Relaxed structures: Fm-3m SrS(100) on Fd-3m La2Zr2O7(110)

9 cells of SrS(100) on 2 of La2Zr2O7(110), with [02-1] along [1-1-2]; the film is strained by +3.3% and −2.6% in the plane and +0.1% along its normal. The learned potential PET-MAD placed the film on the substrate, for up to three pairs of terminations. DFT then relaxed up to 6 Å on each side of the interface, with the rest of the substrate held and the rest of the film rigid, and the same atoms of each slab alone.

The interface (40 La, 140 O, 54 S, 54 Sr and 40 Zr atoms), relaxed in r2SCAN+rVV10:
328
Lattice="7.6252 10.7837 0 -7.6252 10.7837 0 0 0 50.4" pbc="T T F"
O -1.7 8.134 6.836
O 1.7 8.137 6.83
O -1.7 18.917 6.836
O 1.7 18.92 6.83
La -3.816 9.623 7.059
La 3.809 9.623 7.059
Zr 0 9.255 7.156
Zr 0 20.039 7.156
O -6.133 10.792 7.383
O -1.494 10.79 7.382
O 1.493 10.792 7.383
O 6.132 10.79 7.382
O -3.811 11.464 8.704
O 3.814 11.464 8.704
La -1.928 6.744 8.831
La 1.927 6.744 8.836
La -1.928 17.528 8.831
La 1.927 17.527 8.836
O 0 2.134 8.925
O -3.816 8.34 8.87
O 3.81 8.34 8.87
O 0 12.918 8.925
O -3.812 16.011 8.914
O 3.813 16.011 8.914
O 0 5.549 8.983
O 0.003 8.571 8.989
Zr -5.816 11.985 8.999
Zr -1.81 11.983 8.999
Zr 1.81 11.985 8.999
Zr 5.815 11.983 8.999
O 0 16.332 8.983
O 0.003 19.354 8.989
O -5.372 13.494 10.375
O -2.257 13.496 10.371
O 2.254 13.494 10.375
O 5.368 13.496 10.371
O -6.028 10.747 10.522
O -1.598 10.748 10.523
O 1.597 10.747 10.522
O 6.027 10.748 10.523
La -0.002 4.053 10.677
La -0.002 14.837 10.677
Zr -3.814 14.902 10.682
Zr 3.811 14.902 10.682
La -3.813 9.314 10.912
La 3.812 9.314 10.912
Zr 0 9.361 10.902
Zr 0 20.145 10.902
O -2.244 5.387 11.191
O 2.242 5.39 11.186
O -1.598 8.105 11.159
O 1.597 8.108 11.164
O -2.244 16.171 11.191
O 2.242 16.173 11.186
O -1.598 18.889 11.159
O 1.597 18.892 11.164
O 0 2.696 12.721
O 0 5.854 12.721
Zr -1.906 6.74 12.721
Zr 1.906 6.74 12.721
O -3.813 7.626 12.721
O 3.813 7.626 12.721
O 0 10.322 12.721
O -3.813 10.784 12.721
O 3.813 10.784 12.721
La -5.719 12.132 12.721
La -1.906 12.132 12.721
La 1.906 12.132 12.721
La 5.719 12.132 12.721
O 0 13.48 12.721
O -3.813 13.942 12.721
O 3.813 13.942 12.721
O 0 16.638 12.721
Zr -1.906 17.524 12.721
Zr 1.906 17.524 12.721
O 0 21.105 12.721
O -2.233 5.392 14.301
O 2.233 5.392 14.301
O -1.58 8.088 14.301
O 1.579 8.088 14.301
O -2.233 16.176 14.301
O 2.233 16.176 14.301
O -1.58 18.872 14.301
O 1.579 18.872 14.301
La 0 4.044 14.628
La -3.813 9.436 14.628
Zr 0 9.436 14.628
La 3.813 9.436 14.628
Zr -3.813 14.828 14.628
La 0 14.828 14.628
Zr 3.813 14.828 14.628
Zr 0 20.22 14.628
O -6.046 10.784 14.954
O -1.58 10.784 14.954
O 1.579 10.784 14.954
O 6.046 10.784 14.954
O -5.392 13.48 14.954
O -2.233 13.48 14.954
O 2.233 13.48 14.954
O 5.392 13.48 14.954
O 0 2.234 16.534
O 0 5.392 16.534
La -1.906 6.74 16.534
La 1.906 6.74 16.534
O -3.813 8.088 16.534
O 3.813 8.088 16.534
O 0 8.55 16.534
O -3.813 11.246 16.534
O 3.813 11.246 16.534
Zr -5.719 12.132 16.534
Zr -1.906 12.132 16.534
Zr 1.906 12.132 16.534
Zr 5.719 12.132 16.534
O 0 13.018 16.534
O -3.813 15.713 16.534
O 3.813 15.713 16.534
O 0 16.176 16.534
La -1.906 17.524 16.534
La 1.906 17.524 16.534
O 0 19.334 16.534
O -6.046 10.784 18.113
O -1.58 10.784 18.113
O 1.579 10.784 18.113
O 6.046 10.784 18.113
O -5.392 13.48 18.113
O -2.233 13.48 18.113
O 2.233 13.48 18.113
O 5.392 13.48 18.113
La 0 4.044 18.44
La -3.813 9.436 18.44
Zr 0 9.436 18.44
La 3.813 9.436 18.44
Zr -3.813 14.828 18.44
La 0 14.828 18.44
Zr 3.813 14.828 18.44
Zr 0 20.22 18.44
O -2.233 5.392 18.767
O 2.233 5.392 18.767
O -1.58 8.088 18.767
O 1.579 8.088 18.767
O -2.233 16.176 18.767
O 2.233 16.176 18.767
O -1.58 18.872 18.767
O 1.579 18.872 18.767
O 0 2.696 20.346
O 0 5.854 20.346
Zr -1.906 6.74 20.346
Zr 1.906 6.74 20.346
O -3.813 7.626 20.346
O 3.813 7.626 20.346
O 0 10.322 20.346
O -3.813 10.784 20.346
O 3.813 10.784 20.346
La -5.719 12.132 20.346
La -1.906 12.132 20.346
La 1.906 12.132 20.346
La 5.719 12.132 20.346
O 0 13.48 20.346
O -3.813 13.942 20.346
O 3.813 13.942 20.346
O 0 16.638 20.346
Zr -1.906 17.524 20.346
Zr 1.906 17.524 20.346
O 0 21.105 20.346
O 2.269 16.142 21.82
O 1.534 18.97 21.761
O -2.255 5.362 21.882
O 2.261 5.428 21.937
O -1.596 8.133 21.878
O 1.608 8.1 21.908
O -2.235 16.182 21.892
O -1.585 18.859 21.977
La -3.93 9.29 22.146
La 3.819 9.263 22.158
Zr 0.026 9.372 22.194
Zr -0.006 20.162 22.219
La 0.063 14.95 22.313
La -0.055 4.015 22.417
Zr -3.792 14.938 22.412
Zr 3.784 14.878 22.38
O -6.022 10.825 22.532
O 1.678 10.756 22.505
O 2.187 13.498 22.57
O 5.914 10.72 22.651
O -1.491 10.797 22.655
O -2.239 13.52 22.711
O 5.34 13.443 22.757
O -5.423 13.589 22.776
La -2.008 6.736 24.015
Zr 1.786 12.071 23.992
O 0.09 16.424 24.02
O -0.036 5.497 24.111
O -4.013 8.239 24.098
O 0.007 8.471 24.052
Zr -5.827 12.055 24.059
Zr -1.761 12.102 24.085
O 0.244 19.607 24.146
O -0.079 2.086 24.232
La 1.912 6.671 24.206
Zr 5.741 11.95 24.188
O 0.029 13.046 24.226
O 3.761 15.93 24.188
O -3.752 15.981 24.207
O 3.789 8.297 24.275
O -3.788 11.54 24.289
La -1.829 17.565 24.288
O 3.711 11.771 24.651
La 1.961 17.484 24.765
O 1.3 10.627 25.354
O -1.944 8.144 25.84
O 6.002 10.538 25.808
O -6.166 11.101 25.841
Zr -0.202 9.169 25.906
La -3.718 9.815 25.892
O -1.452 10.922 25.856
La 3.322 9.722 26.019
Zr 0.164 20.152 26.088
O -0.619 18.284 26.241
O 1.511 8.088 26.317
O -5.555 8.462 26.479
Sr 0.792 1.766 28.138
Sr -0.986 11.555 28.448
S -3.923 11.86 28.45
Sr -0.188 17.403 28.433
S 1.195 4.736 28.483
Sr -1.76 5.449 28.514
S 4.49 7.368 28.491
S 5.423 13.283 28.517
S -0.551 14.447 28.52
Sr -3.503 15.023 28.534
S 2.889 16.673 28.533
S -1.256 8.585 28.635
S 2.127 10.8 28.581
Sr 2.463 13.802 28.601
Sr 1.603 7.667 28.696
Sr -4.546 8.765 28.814
Sr 5.11 10.381 28.811
S 0.246 20.45 28.768
S 0.758 1.814 31.513
Sr 1.171 4.769 31.521
S -1.784 5.46 31.511
Sr 4.569 7.231 31.538
S -0.956 11.452 31.537
Sr -3.93 12.004 31.501
Sr 5.453 13.256 31.536
Sr -0.528 14.428 31.529
S -3.489 15.011 31.5
S -0.098 17.423 31.543
S 1.605 7.798 31.636
Sr -1.345 8.46 31.579
S -4.347 8.983 31.645
S 4.98 10.247 31.646
Sr 1.992 10.805 31.573
S 2.448 13.789 31.555
Sr 2.854 16.751 31.567
Sr 0.315 20.421 31.663
Sr 0.749 1.832 34.568
S 1.173 4.827 34.568
Sr -1.793 5.426 34.568
S 4.562 7.224 34.568
Sr 1.596 7.823 34.568
S -1.369 8.422 34.568
Sr -4.334 9.021 34.568
Sr 4.985 10.219 34.568
S 2.02 10.818 34.568
Sr -0.945 11.417 34.568
S -3.911 12.016 34.568
S 5.409 13.215 34.568
Sr 2.444 13.814 34.568
S -0.522 14.413 34.568
Sr -3.487 15.012 34.568
S 2.867 16.809 34.568
Sr -0.098 17.408 34.568
S 0.325 20.404 34.568
S 0.749 1.832 37.583
Sr 1.173 4.827 37.583
S -1.793 5.426 37.583
Sr 4.562 7.224 37.583
S 1.596 7.823 37.583
Sr -1.369 8.422 37.583
S -4.334 9.021 37.583
S 4.985 10.219 37.583
Sr 2.02 10.818 37.583
S -0.945 11.417 37.583
Sr -3.911 12.016 37.583
Sr 5.409 13.215 37.583
S 2.444 13.814 37.583
Sr -0.522 14.413 37.583
S -3.487 15.012 37.583
Sr 2.867 16.809 37.583
S -0.098 17.408 37.583
Sr 0.325 20.404 37.583
Sr 0.756 1.834 40.598
S 1.178 4.83 40.582
Sr -1.786 5.429 40.598
S 4.567 7.227 40.582
Sr 1.603 7.825 40.598
S -1.364 8.425 40.582
Sr -4.327 9.024 40.598
Sr 4.992 10.222 40.598
S 2.025 10.821 40.582
Sr -0.938 11.42 40.598
S -3.906 12.019 40.582
S 5.414 13.218 40.582
Sr 2.451 13.816 40.598
S -0.517 14.416 40.582
Sr -3.48 15.015 40.598
S 2.872 16.812 40.582
Sr -0.091 17.411 40.598
S 0.331 20.407 40.582
Sr 1.178 4.827 43.532
Sr 4.567 7.224 43.532
Sr -1.364 8.422 43.532
Sr 2.025 10.818 43.532
Sr -3.905 12.017 43.532
Sr 5.414 13.215 43.532
Sr -0.516 14.413 43.532
Sr 2.873 16.809 43.532
Sr 0.331 20.404 43.532
S 0.755 1.833 43.58
S -1.787 5.428 43.58
S 1.602 7.824 43.58
S -4.328 9.022 43.58
S 4.991 10.221 43.58
S -0.939 11.419 43.58
S 2.45 13.815 43.58
S -3.481 15.013 43.58
S -0.092 17.41 43.58

The strained slab of Fm-3m SrS(100) alone (54 S and 54 Sr atoms), relaxed in r2SCAN+rVV10:
108
Lattice="7.6252 10.7837 0 -7.6252 10.7837 0 0 0 28.8" pbc="T T F"
Sr 0.749 1.828 6.942
S 1.173 4.827 6.894
Sr -1.791 5.421 6.943
S 4.563 7.223 6.894
Sr 1.597 7.82 6.943
S -1.368 8.42 6.894
Sr -4.333 9.016 6.943
Sr 4.986 10.218 6.942
S 2.021 10.818 6.892
Sr -0.943 11.413 6.943
S -3.909 12.015 6.895
S 5.41 13.214 6.894
Sr 2.443 13.816 6.943
S -0.521 14.412 6.895
Sr -3.487 15.008 6.944
S 2.868 16.804 6.894
Sr -0.099 17.405 6.944
S 0.326 20.402 6.893
S 0.747 1.832 9.895
Sr 1.171 4.825 9.877
S -1.795 5.427 9.895
Sr 4.559 7.223 9.878
S 1.594 7.823 9.896
Sr -1.371 8.421 9.878
S -4.337 9.021 9.896
S 4.983 10.218 9.895
Sr 2.018 10.817 9.877
S -0.947 11.417 9.896
Sr -3.913 12.016 9.878
Sr 5.408 13.213 9.877
S 2.441 13.814 9.897
Sr -0.523 14.411 9.878
S -3.49 15.011 9.895
Sr 2.866 16.807 9.878
S -0.101 17.408 9.896
Sr 0.323 20.402 9.877
Sr 0.745 1.831 12.896
S 1.168 4.826 12.896
Sr -1.797 5.425 12.896
S 4.557 7.222 12.896
Sr 1.592 7.822 12.896
S -1.374 8.421 12.896
Sr -4.339 9.02 12.896
Sr 4.981 10.218 12.896
S 2.015 10.817 12.896
Sr -0.95 11.416 12.896
S -3.915 12.015 12.896
S 5.404 13.213 12.896
Sr 2.439 13.812 12.896
S -0.526 14.412 12.896
Sr -3.492 15.011 12.896
S 2.863 16.808 12.896
Sr -0.103 17.407 12.896
S 0.321 20.403 12.896
S 0.745 1.831 15.91
Sr 1.168 4.826 15.91
S -1.797 5.425 15.91
Sr 4.557 7.222 15.91
S 1.592 7.822 15.91
Sr -1.374 8.421 15.91
S -4.339 9.02 15.91
S 4.981 10.218 15.91
Sr 2.015 10.817 15.91
S -0.95 11.416 15.91
Sr -3.915 12.015 15.91
Sr 5.404 13.213 15.91
S 2.439 13.812 15.91
Sr -0.526 14.412 15.91
S -3.492 15.011 15.91
Sr 2.863 16.808 15.91
S -0.103 17.407 15.91
Sr 0.321 20.403 15.91
Sr 0.751 1.833 18.926
S 1.173 4.829 18.91
Sr -1.79 5.428 18.926
S 4.562 7.225 18.91
Sr 1.599 7.824 18.926
S -1.369 8.424 18.91
Sr -4.332 9.022 18.926
Sr 4.988 10.22 18.926
S 2.02 10.82 18.91
Sr -0.943 11.419 18.926
S -3.91 12.018 18.91
S 5.409 13.216 18.91
Sr 2.446 13.815 18.926
S -0.521 14.415 18.91
Sr -3.485 15.013 18.926
S 2.868 16.811 18.91
Sr -0.096 17.41 18.926
S 0.326 20.406 18.91
S 0.751 1.832 21.908
Sr 1.174 4.826 21.86
S -1.791 5.427 21.908
Sr 4.563 7.222 21.86
S 1.598 7.823 21.908
Sr -1.368 8.421 21.86
S -4.333 9.021 21.908
S 4.987 10.219 21.908
Sr 2.021 10.817 21.86
S -0.944 11.418 21.908
Sr -3.91 12.015 21.86
Sr 5.41 13.213 21.86
S 2.445 13.814 21.908
Sr -0.521 14.412 21.86
S -3.486 15.012 21.908
Sr 2.868 16.808 21.86
S -0.097 17.409 21.908
Sr 0.326 20.403 21.86
